Relaxed crystal structures

Ge2SiS6 (Ibam), relaxed in r2SCANh:
{"group": "Ibam", "cell": {"a": 5.976, "b": 12.682, "c": 11.382}, "sites": [["Ge", "8j", 0.0898, 0.1688, 0], ["Si", "4a", 0, 0, 0.25], ["S", "8j", 0.2181, 0.3341, 0], ["S", "16k", 0.241, 0.0902, 0.1562]]}

LaGeS3 (P21/c), relaxed in r2SCANh:
{"group": "P2_1/c", "cell": {"a": 6.776, "b": 7.668, "c": 11.229, "beta": 124.44}, "sites": [["La", "4e", 0.2138, 0.1254, 0.2524], ["Ge", "4e", 0.1503, 0.6037, 0.0711], ["S", "4e", 0.069, 0.1806, 0.9298], ["S", "4e", 0.2917, 0.687, 0.9453], ["S", "4e", 0.4185, 0.0192, 0.7771]]}

Rb2Ge2S5 (C2/c), relaxed in r2SCANh:
{"group": "C2/c", "cell": {"a": 15.55, "b": 15.577, "c": 9.172, "beta": 105.05}, "sites": [["Rb", "8f", 0.1337, 0.0744, 0.1282], ["Rb", "8f", 0.1571, 0.3661, 0.3724], ["Ge", "8f", 0.0663, 0.2038, 0.615], ["Ge", "8f", 0.1037, 0.3711, 0.8999], ["S", "4e", 0, 0.5458, 0.25], ["S", "4e", 0, 0.882, 0.25], ["S", "8f", 0.0394, 0.2845, 0.0376], ["S", "8f", 0.1214, 0.1257, 0.4731], ["S", "8f", 0.1701, 0.2871, 0.7606], ["S", "8f", 0.2024, 0.446, 0.0479]]}

AcSiS3 (P21/c), relaxed in r2SCANh:
{"group": "P2_1/c", "cell": {"a": 6.755, "b": 7.839, "c": 11.381, "beta": 124.16}, "sites": [["Ac", "4e", 0.2084, 0.1234, 0.25], ["Si", "4e", 0.1404, 0.601, 0.0673], ["S", "4e", 0.0659, 0.1916, 0.9336], ["S", "4e", 0.2906, 0.6812, 0.9552], ["S", "4e", 0.387, 0.0045, 0.7686]]}
